Relaxed structures from a DFT study of interstitial H next to interstitial O in In2O3 (Ia-3)

They can include metastable forms, forms that only their symmetry keeps from distorting, and reference structures, such as a clean host or a free molecule. Many lattices were held, and may come from another functional. Learned potentials proposed many of the starting structures, and made any amorphous part.

A supercell with the defect (1 H, 32 In and 49 O atoms, charge +1), relaxed in r2SCAN:
82
Lattice="0 10.157 0 0 0 -10.157 -10.157 0 0" pbc="T T T"
In -10.151 0.119 -10.05
In -0.013 4.971 -10.051
In -2.59 7.32 -10.097
In -7.441 7.846 -9.988
O -6.506 1.335 -9.185
O -3.634 3.732 -9.184
O -1.403 8.835 -9.18
O -8.717 6.347 -9.127
O -1.009 1.474 -8.791
O -9.163 3.582 -8.792
O -4.12 6.493 -8.8
O -5.972 8.755 -8.77
O -8.776 9.16 -8.794
O -3.743 0.965 -8.74
O -6.398 4.102 -8.731
O -1.347 6.05 -8.74
In -5.074 2.529 -7.957
In -10.142 7.61 -7.956
In -7.261 0.003 -7.615
In -2.212 0 -7.612
In -7.94 5.037 -7.588
In -2.889 5.073 -7.609
In -0.003 2.527 -7.246
In -5.063 7.604 -7.239
O -8.816 0.951 -6.524
O -1.347 4.101 -6.512
O -6.412 6.034 -6.5
O -3.742 9.191 -6.501
O -6.044 1.422 -6.414
O -4.115 3.65 -6.419
O -9.198 6.496 -6.406
O -0.964 8.721 -6.425
O -1.432 1.337 -6.048
O -8.731 3.713 -6.047
O -3.658 6.406 -6.035
O -6.498 8.811 -6.048
In 0.001 0.02 -5.102
In -7.607 2.191 -5.084
In -2.557 2.869 -5.088
In -0.005 5.034 -5.105
In -5.092 5.064 -5.071
In -7.597 7.258 -5.095
In -2.579 7.97 -5.099
In -5.078 10.156 -5.077
O -3.654 1.332 -4.112
O -6.521 3.74 -4.105
O -1.488 6.371 -4.119
O -8.703 8.829 -4.147
O -6.409 0.968 -3.659
O -9.185 1.433 -3.75
O -0.982 3.64 -3.741
O -3.759 4.095 -3.66
O -8.826 5.998 -3.718
O -6.055 6.499 -3.722
O -4.125 8.734 -3.727
O -1.38 9.199 -3.731
In -0.029 7.6 -3.194
In -5.088 2.536 -2.894
In -7.939 0.041 -2.555
In -2.225 5.031 -2.56
In -2.873 0.005 -2.538
In -7.286 5.093 -2.527
In -10.146 2.551 -2.202
In -5.081 7.622 -2.192
O -9.606 9.058 -1.581
O -1.345 1.008 -1.419
O -4.119 1.43 -1.353
O -6.044 3.649 -1.351
O -8.83 4.142 -1.399
O -3.658 6.062 -1.417
O -6.49 9.176 -1.384
O -0.94 6.621 -1.281
O -8.949 7.754 -1.323
O -8.723 1.368 -0.965
O -1.433 3.779 -0.973
H -0.065 7.077 -1.018
O -3.678 8.831 -0.964
O -6.409 6.38 -0.944
In -5.095 0.026 -0.019
In -2.561 2.199 -0.018
In -7.588 2.89 -0.003
In -5.028 5.039 -0.012

A supercell with the defect (1 H, 32 In and 49 O atoms, charge +1), relaxed in HSE06:
82
Lattice="0 10.157 0 0 0 -10.157 -10.157 0 0" pbc="T T T"
In 0 0.121 -10.053
In -2.591 7.32 -10.097
In -0.011 4.97 -10.05
In -7.443 7.845 -9.996
O -6.505 1.331 -9.178
O -3.634 3.733 -9.179
O -1.406 8.835 -9.173
O -8.713 6.348 -9.123
O -1.011 1.473 -8.794
O -9.16 3.585 -8.792
O -4.11 6.49 -8.799
O -5.98 8.749 -8.773
O -8.78 9.159 -8.799
O -3.743 0.971 -8.74
O -6.397 4.093 -8.729
O -1.341 6.052 -8.74
In -5.074 2.528 -7.954
In -10.14 7.61 -7.956
In -7.265 0 -7.615
In -2.215 -0.001 -7.612
In -7.937 5.039 -7.59
In -2.885 5.071 -7.607
In -0.003 2.527 -7.249
In -5.062 7.603 -7.242
O -8.818 0.956 -6.523
O -1.345 4.094 -6.509
O -6.41 6.038 -6.498
O -3.742 9.184 -6.5
O -6.051 1.419 -6.414
O -4.109 3.649 -6.418
O -9.192 6.495 -6.406
O -0.968 8.72 -6.425
O -1.431 1.334 -6.056
O -8.73 3.715 -6.054
O -6.497 8.81 -6.054
O -3.658 6.404 -6.039
In -10.156 0.019 -5.104
In -7.606 2.195 -5.086
In -2.558 2.862 -5.088
In -0.003 5.032 -5.106
In -5.094 5.061 -5.072
In -7.596 7.259 -5.096
In -2.578 7.968 -5.1
In -5.079 10.155 -5.077
O -3.655 1.33 -4.105
O -6.521 3.74 -4.098
O -1.482 6.372 -4.107
O -8.704 8.828 -4.142
O -9.179 1.434 -3.752
O -6.407 0.976 -3.662
O -0.989 3.639 -3.744
O -3.762 4.087 -3.664
O -8.826 6.001 -3.722
O -6.061 6.496 -3.722
O -4.119 8.734 -3.728
O -1.378 9.192 -3.734
In -0.025 7.601 -3.193
In -5.089 2.535 -2.89
In -7.935 0.05 -2.557
In -2.233 5.027 -2.566
In -2.872 0.004 -2.538
In -7.287 5.092 -2.526
In -10.148 2.552 -2.204
In -5.08 7.622 -2.195
O -9.589 9.064 -1.575
O -1.35 1.017 -1.419
O -4.116 1.428 -1.35
O -8.831 4.138 -1.396
O -3.655 6.064 -1.416
O -6.491 9.174 -1.384
O -6.049 3.649 -1.347
O -0.942 6.625 -1.274
O -8.969 7.781 -1.31
O -8.726 1.371 -0.97
O -1.432 3.784 -0.98
H -0.081 7.09 -1.013
O -3.682 8.829 -0.97
O -6.401 6.381 -0.949
In -5.095 0.025 -0.017
In -2.563 2.202 -0.017
In -7.588 2.886 0
In -5.029 5.039 -0.01

A supercell with the defect (1 H, 32 In and 49 O atoms, charge +1), relaxed in PBEsol:
82
Lattice="0 10.157 0 0 0 -10.157 -10.157 0 0" pbc="T T T"
In -0.017 4.971 -10.054
In -2.579 7.314 -10.107
In -10.15 0.122 -10.047
In -7.434 7.847 -9.98
O -6.505 1.335 -9.183
O -3.635 3.732 -9.181
O -1.398 8.834 -9.179
O -8.716 6.348 -9.127
O -1.012 1.475 -8.791
O -9.162 3.584 -8.792
O -4.113 6.492 -8.803
O -5.967 8.762 -8.767
O -8.774 9.161 -8.792
O -3.742 0.968 -8.744
O -6.398 4.1 -8.732
O -1.345 6.051 -8.741
In -5.073 2.53 -7.958
In -10.14 7.611 -7.958
In -7.26 0.005 -7.612
In -2.212 -0.001 -7.614
In -7.942 5.037 -7.59
In -2.889 5.074 -7.609
In -0.004 2.528 -7.246
In -5.061 7.602 -7.239
O -8.816 0.955 -6.52
O -1.349 4.097 -6.51
O -6.412 6.035 -6.499
O -3.743 9.191 -6.501
O -6.047 1.422 -6.415
O -4.114 3.653 -6.42
O -9.196 6.493 -6.407
O -0.966 8.723 -6.426
O -1.432 1.336 -6.052
O -6.497 8.809 -6.051
O -8.731 3.714 -6.049
O -3.662 6.405 -6.037
In -5.079 -0.001 -5.077
In 0.001 0.019 -5.104
In -7.608 2.19 -5.083
In -2.558 2.87 -5.087
In -0.006 5.034 -5.106
In -5.094 5.062 -5.07
In -7.598 7.256 -5.096
In -2.581 7.973 -5.103
O -3.656 1.334 -4.108
O -6.522 3.739 -4.101
O -1.494 6.369 -4.128
O -8.705 8.827 -4.142
O -6.409 0.971 -3.661
O -9.184 1.43 -3.749
O -0.984 3.643 -3.74
O -3.758 4.094 -3.662
O -8.828 6 -3.716
O -6.06 6.496 -3.721
O -4.124 8.736 -3.727
O -1.383 9.2 -3.735
In -0.038 7.597 -3.2
In -5.088 2.538 -2.895
In -7.94 0.042 -2.555
In -2.222 5.037 -2.559
In -2.875 0.005 -2.538
In -7.286 5.092 -2.526
In -10.148 2.551 -2.201
In -5.082 7.622 -2.191
O -9.611 9.053 -1.58
O -1.345 1.006 -1.417
O -4.118 1.427 -1.354
O -6.046 3.652 -1.351
O -8.83 4.137 -1.396
O -3.663 6.065 -1.417
O -6.496 9.168 -1.38
O -0.932 6.607 -1.287
O -8.982 7.755 -1.282
O -8.723 1.365 -0.967
O -1.434 3.774 -0.977
H -0.016 7.089 -1.028
O -3.679 8.829 -0.968
O -6.41 6.381 -0.946
In -5.095 0.027 -0.021
In -2.563 2.198 -0.019
In -7.588 2.891 -0.003
In -5.028 5.04 -0.012

A supercell with the defect (1 H, 32 In and 49 O atoms, charge +1), relaxed in RPBE:
82
Lattice="0 10.157 0 0 0 -10.157 -10.157 0 0" pbc="T T T"
In -2.583 7.323 -10.1
In -10.138 0.127 -10.041
In -0.021 4.968 -10.047
In -7.431 7.848 -9.976
O -6.516 1.334 -9.185
O -3.619 3.737 -9.182
O -1.402 8.845 -9.184
O -8.71 6.342 -9.131
O -1.01 1.489 -8.795
O -9.162 3.57 -8.795
O -4.122 6.503 -8.807
O -5.953 8.76 -8.77
O -8.772 9.161 -8.784
O -3.747 0.965 -8.735
O -6.388 4.109 -8.723
O -1.344 6.054 -8.731
In -5.072 2.53 -7.959
In -10.138 7.612 -7.959
In -7.255 0.004 -7.61
In -2.211 0 -7.615
In -7.942 5.034 -7.588
In -2.893 5.077 -7.607
In -0.004 2.526 -7.24
In -5.062 7.602 -7.235
O -8.822 0.947 -6.533
O -1.345 4.101 -6.523
O -6.408 6.031 -6.509
O -3.749 9.196 -6.511
O -6.041 1.433 -6.407
O -4.121 3.644 -6.412
O -9.202 6.502 -6.401
O -0.963 8.711 -6.421
O -1.444 1.33 -6.047
O -8.722 3.716 -6.043
O -3.653 6.399 -6.03
O -6.508 8.814 -6.045
In 0 0.019 -5.104
In -7.608 2.185 -5.081
In -2.56 2.87 -5.088
In -0.009 5.031 -5.108
In -5.097 5.062 -5.068
In -7.6 7.253 -5.095
In -2.582 7.974 -5.103
In -5.079 10.155 -5.075
O -8.694 8.833 -4.151
O -3.646 1.327 -4.111
O -6.537 3.745 -4.102
O -1.508 6.36 -4.133
O -9.188 1.439 -3.754
O -0.982 3.628 -3.746
O -3.767 4.098 -3.65
O -8.835 5.988 -3.71
O -6.056 6.508 -3.725
O -4.128 8.726 -3.731
O -1.38 9.205 -3.727
O -6.405 0.961 -3.647
In -0.04 7.595 -3.206
In -5.091 2.536 -2.898
In -7.945 0.031 -2.555
In -2.223 5.032 -2.56
In -2.872 0.006 -2.536
In -7.287 5.096 -2.523
In -10.144 2.551 -2.2
In -5.082 7.624 -2.188
O -9.628 9.044 -1.581
O -1.333 1.001 -1.425
O -4.119 1.443 -1.351
O -8.839 4.145 -1.403
O -3.663 6.069 -1.426
O -6.487 9.173 -1.386
O -6.04 3.643 -1.347
O -0.937 6.619 -1.287
O -8.95 7.738 -1.318
O -8.705 1.359 -0.964
O -1.445 3.78 -0.973
H -0.037 7.071 -1.033
O -3.667 8.84 -0.964
O -6.416 6.374 -0.94
In -5.097 0.034 -0.025
In -2.56 2.196 -0.02
In -7.585 2.897 -0.003
In -5.02 5.038 -0.015
